Computed properties of CdGeTeO6 (P-31c)

This crystal was built from CaGeTeO6 (P312; itself a constructed crystal) by replacing Ca by Cd, then rearranging the Ge and Te atoms into a pattern of space group P-31c.

We optimised the atoms and lattice with plane-wave r2SCAN in VASP, keeping the symmetry. We then ran the hybrid HSE06 (VASP) on the result. For comparison we relaxed it with PBEsol (VASP) and the machine-learned potential MACE-MPA-0.

Computing times, on virtual CPUs of a shared Intel Xeon server
Method | k-points | One run
r2SCAN (VASP) | 8×8×4 | not given
r2SCAN (GPAW) | 8×8×4 | 29 min on 8 CPUs
PBEsol (VASP) | 8×8×4 | not given
rSCAN (VASP) | 8×8×4 | not given
MS0 (VASP) | 8×8×4 | not given
B1WC (VASP) | 4×4×2 | not given
HSE06 (VASP) | 4×4×2 | not given
HSE06+BSE (VASP) | 6×6×3 | not given
MACE-MPA-0 | n/a | under 1 s on 1 CPU
One run is the wall time to compute the 18-atom cell from scratch, at fixed geometry with those k-points, plus any analysis of its bands, orbitals and charges, which differs between methods. The time of a method with +BSE in its name includes its semilocal bands and screening, but not the run whose gap it borrows.

Spin-orbit coupling is left out of the properties listed below, though the crystal holds Te.

{"space_group": "P-31c (No. 163)", "abc_angstrom": [5.054, 5.054, 9.763], "angles": [90, 90, 120], "sites": [["O", "12i", 0.0038, 0.3731, 0.3581], ["Cd", "2b", 0, 0, 0], ["Ge", "2c", 0.3333, 0.6667, 0.25], ["Te", "2d", 0.6667, 0.3333, 0.25]]}

Cd has 6 O at 2.33 Å; Ge has 6 O at 1.90 Å; Te has 6 O at 1.93 Å.

Band gap (eV): r2SCAN gives 2.74, HSE06 gives 3.81, PBEsol gives 1.87
Formation energy (eV/atom): r2SCAN gives −1.495, PBEsol gives −1.392, MACE-MPA-0 gives −1.460
Volume per atom (Å³): r2SCAN gives 12.00, PBEsol gives 12.03, MACE-MPA-0 gives 12.47
Bulk modulus (GPa): MACE-MPA-0 gives 115
Harmonic-mean electron mass (m_e): r2SCAN gives 0.283, PBEsol gives 0.252

In r2SCAN the gap is indirect; the valence edge is mainly O p; the conduction edge is mainly O s, Cd s and Te s. Excitons were added by the Bethe-Salpeter equation (HSE06+BSE, in VASP), on r2SCAN bands moved rigidly to the gap of HSE06. The equation's k-mesh and limited bands can put its refractive index 5% off, or 10% near the absorption edge. HSE06's gap is often 1 to 3 eV too narrow in a wide-gap crystal, and about 1 eV in a thin film, which puts the excitons too low by as much, and an index up to 15% too high. In HSE06+BSE, the mean refractive index at 589 nm is 1.99.

At 0 K, MACE-MPA-0 finds no imaginary vibration in a supercell of 72 atoms.